Relaxed surfaces of NbTeRbO6 (Imma)

Miller indices refer to the conventional cell with roughly a = 7.2 Å, b = 7.3 Å, c = 10.3 Å. A slab's termination, or an adsorbate's site, needn't be the most stable one. Unless it was free, the lattice is the bulk crystal's, which may come from another functional.

A (121) slab (8 Nb, 48 O, 8 Rb and 8 Te atoms), relaxed in r2SCAN with the first 29 atoms held:
72
Lattice="7.2834 0 0 -3.5612 12.023 0 0 0 27.6158" pbc="T T F"
O 0.001 1.976 11.489
Nb 0 0 11.676
Te -1.781 6.012 11.676
Nb 1.861 6.012 11.676
O 3.721 10.047 11.863
Rb 3.637 2.162 12.076
O -2.159 7.837 12.235
O -0.005 6.303 12.286
O 2.332 7.842 12.282
O 1.389 0.134 13.036
O 5.887 0.147 13.079
Te 3.715 8.732 13.234
O 2.319 5.306 13.433
O 5.103 5.293 13.39
O -2.186 9.621 14.187
O 2.305 9.626 14.234
O 0.151 11.16 14.183
Rb 0.07 3.278 14.393
O 3.708 7.416 14.606
Nb 3.707 5.44 14.793
Nb -1.715 11.452 14.793
Te 1.927 11.452 14.793
O 3.706 3.464 14.98
Rb 0.061 7.602 15.192
O 2.317 1.259 15.398
O 5.11 1.254 15.351
O 3.703 11.743 15.403
O 2.311 5.587 16.195
O 5.096 5.574 16.152
O -0.025 7.221 7.279
O -1.568 10.897 7.637
O -0.09 0.579 7.791
O 1.594 10.712 7.906
Te 1.681 0.42 8.49
O 3.518 1.046 8.457
O 0 4.5 8.54
Nb 5.393 0.274 8.561
Rb 3.636 4.075 8.644
Nb 0.054 6.404 8.787
Rb 3.705 8.984 8.99
O 1.443 2.298 9.088
O 5.775 2.381 9.199
O 1.555 6.878 9.795
O -1.461 6.812 9.911
Te -0.058 3.201 10.012
O -2.135 11.819 10.231
O 2.233 11.821 10.309
O 1.319 4.267 10.856
O 5.874 4.247 10.986
O 3.713 5.708 11.053
Rb 0.081 9.805 11.766
Te 3.677 2.118 16.41
O -1.268 10.747 16.436
O 1.585 10.709 16.457
O 0.046 4.772 17.009
O 2.189 3.017 17.294
O 5.087 3.04 17.298
Rb 3.697 8.858 17.548
O 0.744 8.671 17.641
O 3.66 0.757 17.724
Te 1.774 4.846 17.879
Nb 5.518 4.92 17.916
Nb 0.289 10.763 17.989
Rb -0.265 1.087 18.288
O -1.437 6.873 18.439
O 3.631 4.964 18.513
O 1.443 6.443 18.796
O -1.005 9.693 19.042
Te -0.026 7.917 19.18
O 1.566 10.949 19.177
O -0.588 4.24 19.35
O 0.747 3.807 19.36

A (101) slab (8 Nb, 48 O, 8 Rb and 8 Te atoms), relaxed in r2SCAN:
72
Lattice="7.2834 0 0 -0.1009 12.673 0 0 0 27.7258" pbc="T T F"
Te 7.207 2.13 8.041
O 7.181 0.467 8.834
O 5.792 3.014 8.843
O 1.693 9.135 8.77
O 1.384 2.952 8.926
Rb 7.075 6.324 9.028
O 3.881 6.896 9.089
Rb 3.67 0.04 9.329
O 5.965 8.935 9.381
O 3.546 2.659 10.44
O 2.144 5.001 10.447
O 1.219 11.404 10.381
O 6.979 8.781 10.541
Nb 1.698 9.465 10.464
O 5.779 11.295 10.625
O 5.041 5.045 10.674
Nb 3.539 6.442 10.726
Te 1.797 3.217 10.889
Nb 5.379 3.242 10.941
O 3.519 10.178 10.879
Nb -0.088 12.652 10.955
O 5.894 1.311 11.1
Te 5.243 9.554 11.117
O 1.413 1.365 11.174
O 0 3.693 11.227
O 2.089 7.686 11.16
O 4.799 7.817 11.638
O 1.076 9.747 12.624
O 4.842 3.256 12.789
O 2.097 3.377 12.807
O 3.572 5.762 12.837
O -0.054 12.194 12.824
O 5.528 9.973 12.94
Rb 0.08 6.545 13.237
Rb 3.684 0.009 13.272
Te 3.532 4.227 13.859
Te -0.057 10.53 13.866
Rb 7.175 2.074 14.453
Rb 3.395 8.212 14.489
O 5.231 4.784 14.786
O 3.53 2.562 14.902
O 7.187 8.995 14.889
O 1.378 11.38 14.919
O 5.917 11.501 14.937
O 2.399 5.009 15.102
O 5.959 6.94 16.088
O 3.475 11.063 16.498
O 2.163 0.718 16.551
O 4.966 0.773 16.626
Te 5.516 5.202 16.609
O 1.386 7.071 16.566
Nb 3.563 2.104 16.771
O 7.239 4.578 16.847
Te 1.678 11.54 16.837
Nb 5.38 11.514 16.785
Nb -0.064 8.314 17
O 4.98 3.462 17.1
O 5.717 9.712 17.052
O 3.779 5.976 17.185
O 2.256 3.353 17.345
Nb 1.777 5.292 17.262
O 1.331 9.755 17.278
O -0.071 12.097 17.285
O 4.794 5.822 18.345
Rb 7.189 2.044 18.397
O 6.877 7.861 18.637
Rb 3.684 8.433 18.698
O 2.091 11.804 18.8
O 3.679 1.617 18.892
O 4.966 11.743 18.883
O 1.783 5.622 18.956
Te 3.552 12.627 19.685

A (121) slab (8 Nb, 48 O, 8 Rb and 8 Te atoms), relaxed in r2SCAN with the first 28 atoms held:
72
Lattice="7.2834 0 0 -3.5612 12.023 0 0 0 28.3217" pbc="T T F"
O 2.189 5.329 12.221
O 4.982 5.324 12.174
O 0.035 6.863 12.17
Rb 3.676 11.004 12.381
O 3.592 3.119 12.593
Nb 3.591 1.143 12.78
Nb -1.831 7.155 12.78
Te 1.811 7.155 12.78
O 0.029 11.19 12.967
Rb -0.055 3.305 13.179
O 1.433 8.98 13.339
O 3.587 7.446 13.39
O -1.36 8.985 13.385
O 4.98 1.277 14.139
O 2.195 1.29 14.183
Te 0.023 9.875 14.338
O -1.374 6.449 14.537
O 1.411 6.437 14.493
O 0.02 0.28 15.286
O -1.388 10.769 15.337
O 1.406 10.764 15.29
Rb 3.661 4.421 15.497
O 0.016 8.559 15.709
Te 1.796 0.572 15.896
Nb 5.437 0.572 15.896
Nb 0.015 6.583 15.896
O 0.014 4.607 16.083
Rb 3.652 8.745 16.295
O 5.917 2.217 7.995
Rb -1.421 5.038 8
O 4.832 7.583 8.241
Te 3.491 10.774 8.376
O 1.091 0.417 8.628
O 2.469 9.074 8.666
O 3.566 1.345 9.238
O 2.199 11.721 9.437
Te 5.424 1.679 9.642
Nb 3.781 7.898 9.611
O 3.594 5.831 9.834
O -2.8 10.004 9.769
Nb 1.743 1.606 9.866
O 4.981 3.523 10.233
Rb 0.051 9.621 10.175
O 2.179 3.514 10.251
O -0.137 1.967 10.475
Te 3.578 4.479 11.148
O -2.233 7.895 11.096
O 2.237 7.92 11.131
O 4.909 1.03 11.439
O 2.105 0.822 11.52
O 3.614 0.849 16.548
O 1.48 2.379 16.513
O 6.068 2.195 16.904
O 1.596 6.745 17.157
O -1.332 6.829 17.438
Te 0.191 3.381 17.57
O -2.166 11.857 17.627
O 2.31 11.421 17.769
O 1.648 4.26 18.292
O 6 4.244 18.595
Nb 2.032 6.357 18.909
O 5.349 0.014 19.004
Nb 0.056 0.242 18.985
Rb 3.67 2.475 18.997
O 3.879 5.538 19.025
O 0.343 2.126 19.085
Te -1.556 6.115 19.143
Rb -0.12 9.69 19.098
O 2.339 7.995 19.423
O 0.275 6.092 19.735
O -1.915 7.515 20.206
O -2.819 11.46 20.34

A (011) slab (4 Nb, 24 O, 4 Rb and 4 Te atoms), relaxed in r2SCAN with the first 15 atoms held:
36
Lattice="7.2176 0 0 3.6088 6.3265 0 0 0 28.237" pbc="T T F"
Nb 7.218 2.125 12.051
Te 5.413 5.289 12.051
Te 9.022 5.289 12.051
O 5.81 3.47 12.435
O 8.625 3.47 12.435
O 7.218 5.883 12.474
O 7.218 1.599 13.926
O 5.017 5.522 13.895
O 9.419 5.522 13.895
Rb 3.609 2.139 14.311
Nb 0 0 15.039
Rb 7.218 4.187 15.767
O 1.408 0.804 16.183
O 5.81 0.804 16.183
O 3.609 4.728 16.152
O 7.218 4.264 7.58
Nb 7.218 4.223 9.299
O 7.218 2.523 10.047
O 5.734 5.1 10.142
O 8.701 5.1 10.142
Rb 3.609 2.098 10.275
O 3.609 4.676 11.628
O 1.421 0.798 11.668
O 5.796 0.798 11.668
O 3.609 0.388 17.551
O 2.247 2.835 17.659
O 4.971 2.835 17.659
Nb 3.609 4.174 17.881
Te 1.831 0.989 18.153
Te 5.387 0.989 18.153
O 7.218 1.624 18.24
O 5.005 5.432 18.402
O 9.43 5.432 18.402
O 2.114 1.35 19.895
O 5.104 1.35 19.895
Rb 7.218 3.633 20.177

A (103) slab (8 Nb, 48 O, 8 Rb and 8 Te atoms), relaxed in r2SCAN with the first 28 atoms held:
72
Lattice="7.3337 0 0 -3.6669 11.9912 0 0 0 28.3124" pbc="T T F"
O 1.833 6.799 12.255
O -0.466 8.355 12.264
O 4.133 8.355 12.264
Rb 5.5 2.69 12.49
O -1.833 10.57 12.731
Te 1.833 0.521 12.849
Nb 0 6.516 12.849
Nb 3.667 6.516 12.849
O 1.833 2.463 12.966
Rb 1.833 10.343 13.208
O 0.466 4.678 13.434
O 3.201 4.678 13.434
O -1.833 6.234 13.443
O 0.466 0.338 14.156
O 3.201 0.338 14.156
Te 1.833 3.779 14.401
O 0.466 7.221 14.645
O 3.201 7.221 14.645
O 5.5 1.325 15.358
O 0.466 2.88 15.367
O 3.201 2.88 15.367
Rb -1.833 9.207 15.593
O 1.833 5.095 15.835
Nb 0 1.042 15.952
Nb 3.667 1.042 15.952
Te 1.833 7.037 15.952
O 1.833 8.98 16.07
Rb 5.5 4.868 16.311
O 3.386 11.103 7.818
Te 5.589 2.832 8.341
O -0.509 5.741 8.427
O 4.216 5.888 8.415
Rb 2.629 8.313 8.698
O 4.168 1.737 8.858
O -0.268 1.859 8.924
O 2.086 0.155 8.981
Nb -3.479 11.848 9.307
Te -1.813 5.932 9.74
Nb 3.738 0.027 9.946
O 5.453 3.878 9.9
O -1.804 7.893 9.861
O 1.903 11.718 10.01
Rb 1.783 3.894 10.321
O 4.197 10.127 10.274
O -0.376 10.198 10.417
O -0.461 5.767 11.082
O 4.137 5.807 11.064
Te -1.821 9.236 11.279
O 0.642 0.714 11.441
O 3.393 0.771 11.62
O 1.83 0.753 16.568
O 0.492 11.243 16.602
O 3.159 11.266 16.649
O 0.426 6.841 17.244
O 3.237 6.842 17.25
Te 1.814 10.23 17.598
O -0.528 1.914 17.725
O 4.19 1.853 17.735
O 0.383 9.366 18.443
O 3.237 9.37 18.464
O 1.788 11.59 19.039
Te 5.52 1.484 19.079
Nb 0.032 7.295 19.084
Nb 3.608 7.303 19.093
Rb -1.866 11.162 19.115
O -1.848 7.911 19.285
Rb 1.84 3.551 19.577
O -0.212 5.646 19.602
O 3.84 5.662 19.635
O 1.812 7.503 19.85
O -0.435 1.744 20.273
O 4.228 1.923 20.305

A (110) slab (4 Nb, 24 O, 4 Rb and 4 Te atoms), relaxed in r2SCAN with the first 11 atoms held:
36
Lattice="7.2834 0 0 -0.015 7.2834 0 0 0 26.2773" pbc="T T F"
Nb 1.846 1.85 11.853
Te 1.839 5.492 11.853
O 1.832 7.268 12.529
Rb 5.483 0.066 13.139
O 3.235 2.31 13.139
O 0.428 5.111 13.139
O 3.222 5.095 13.094
O 0.45 2.318 13.183
O 5.558 3.703 13.748
Te 0.05 3.7 14.425
Nb 3.692 3.7 14.425
O 0.034 6.408 7.619
O 4.793 1.28 8.188
Rb 1.334 3.852 8.31
O 2.345 7.215 8.382
O 6.085 1.555 8.757
Nb 0.006 7.214 9.159
Te 3.813 0.095 9.483
O 5.478 6.563 9.786
O 0.926 1.384 10.223
O 0.539 5.843 10.485
O 3.255 5.851 10.556
O 3.658 1.386 10.789
Rb 5.419 3.782 10.951
O 1.86 3.702 11.155
O 1.864 3.641 15
O 4.047 5.269 15.511
O 6.955 5.096 15.568
O 7.012 2.299 15.736
O 4.229 2.345 15.825
Rb 1.711 7.081 15.961
O 6.102 0.104 16.484
Nb 5.216 5.723 16.929
Te 5.635 2.061 17.08
O 5.642 3.963 17.655
O 4.059 6.415 18.042

A (010) slab (6 Nb, 36 O, 6 Rb and 6 Te atoms), relaxed in r2SCAN with the first 24 atoms held:
54
Lattice="7.2176 0 0 0 10.3109 0 0 0 26.9006" pbc="T T F"
O 1.408 1.319 11.617
O 5.81 1.319 11.617
O 2.201 3.837 11.617
O 5.017 3.837 11.617
Nb 0 0 12.083
Nb 3.609 5.155 12.083
O 2.201 6.474 12.55
O 5.017 6.474 12.55
O 1.408 8.992 12.55
O 5.81 8.992 12.55
O 0 0.658 13.917
Rb 3.609 1.321 13.917
Rb 0 3.834 13.917
O 3.609 4.498 13.917
O 0 7.004 13.917
Te 1.804 7.733 13.917
Te 5.413 7.733 13.917
O 3.609 8.462 13.917
O 2.201 6.474 15.284
O 5.017 6.474 15.284
O 1.408 8.992 15.284
O 5.81 8.992 15.284
Nb 0 0 15.75
Nb 3.609 5.155 15.75
O 3.613 6.029 7.251
O 0.004 9.437 7.251
Nb 0.003 0.138 8.633
Nb 3.612 5.018 8.633
O 1.523 1.297 8.849
O 5.132 3.859 8.849
O 5.695 1.289 8.851
O 2.086 3.866 8.851
O 3.619 6.037 10.199
O 0.011 9.429 10.199
O 3.608 1.897 10.268
Te 1.804 2.58 10.255
Te 5.413 2.576 10.255
O 7.217 3.258 10.268
Rb 7.214 6.357 10.718
Rb 3.605 9.109 10.718
O 6.048 1.761 15.438
O 2.439 3.395 15.438
O 1.543 1.045 16.322
O 5.151 4.11 16.322
O 3.901 1.796 17.058
O 0.292 3.36 17.058
Te 5.743 2.457 17.163
Te 2.134 2.699 17.163
O 6.392 0.486 17.452
O 2.784 4.669 17.452
O 2.004 2.337 18.949
O 5.613 2.818 18.949
Rb 4.046 0.528 19.438
Rb 0.437 4.627 19.438

A (110) slab (8 Nb, 48 O, 8 Rb and 8 Te atoms), relaxed in r2SCAN with the first 22 atoms held:
72
Lattice="10.2897 0 0 0 10.3109 0 0 0 26.2773" pbc="T T F"
Nb 0 0 11.853
Te 7.717 2.578 11.853
Nb 5.145 5.155 11.853
Te 2.572 7.733 11.853
O 8.97 1.319 12.529
O 3.825 6.474 12.529
O 1.307 0.658 13.139
O 6.452 1.849 13.139
Rb 1.307 3.834 13.139
O 8.413 3.837 13.094
O 6.452 5.813 13.139
O 1.307 7.004 13.139
O 3.269 8.992 13.094
Rb 6.452 8.99 13.139
O 4.49 3.837 13.183
O 9.634 8.992 13.183
O 3.933 1.319 13.748
O 9.078 6.474 13.748
Nb 2.613 0 14.425
Te 5.186 2.578 14.425
Nb 7.758 5.155 14.425
Te 0.041 7.733 14.425
O 0.679 2.631 7.663
Rb 0.736 8.441 7.74
O 5.079 8.455 7.652
O 1.218 5.639 8.069
O 8.226 8.951 8.074
O 8.897 1.288 8.734
O 3.774 6.421 8.761
Te 10.288 2.475 9.307
Te 5.032 7.772 9.304
Nb 2.324 5.262 9.367
Nb 7.815 10.071 9.355
O 6.128 9.222 9.999
O 1.364 3.649 10.069
O 0.716 1.114 10.384
O 5.912 6.588 10.48
O 3.698 8.507 10.48
O 9.09 3.349 10.559
O 3.92 4.502 10.584
O 7.009 1.345 10.651
O 1.711 6.484 10.683
O 8.951 9.445 10.681
Rb 4.062 1.468 10.772
Rb 8.853 6.34 10.812
O 6.527 3.916 11.224
O 1.292 8.978 11.223
O 6.467 3.822 15.054
O 1.232 9.072 15.053
Rb 9.195 1.184 15.465
Rb 3.696 6.623 15.506
O 6.047 1.328 15.595
O 9.097 4.29 15.597
O 0.75 6.5 15.627
O 8.958 8.504 15.718
O 3.838 9.658 15.693
O 1.847 1.432 15.797
O 4.061 3.352 15.798
O 7.042 6.27 15.893
O 6.394 8.804 16.208
O 1.63 4.066 16.279
Nb 5.434 0.106 16.91
Nb 10.233 4.915 16.922
Te 2.727 2.616 16.973
Te 7.76 7.631 16.97
O 3.984 1.265 17.516
O 9.151 6.443 17.543
O 6.541 0.483 18.208
O 9.822 3.796 18.203
Rb 7.023 3.286 18.537
O 2.679 3.299 18.625
O 7.079 7.786 18.615
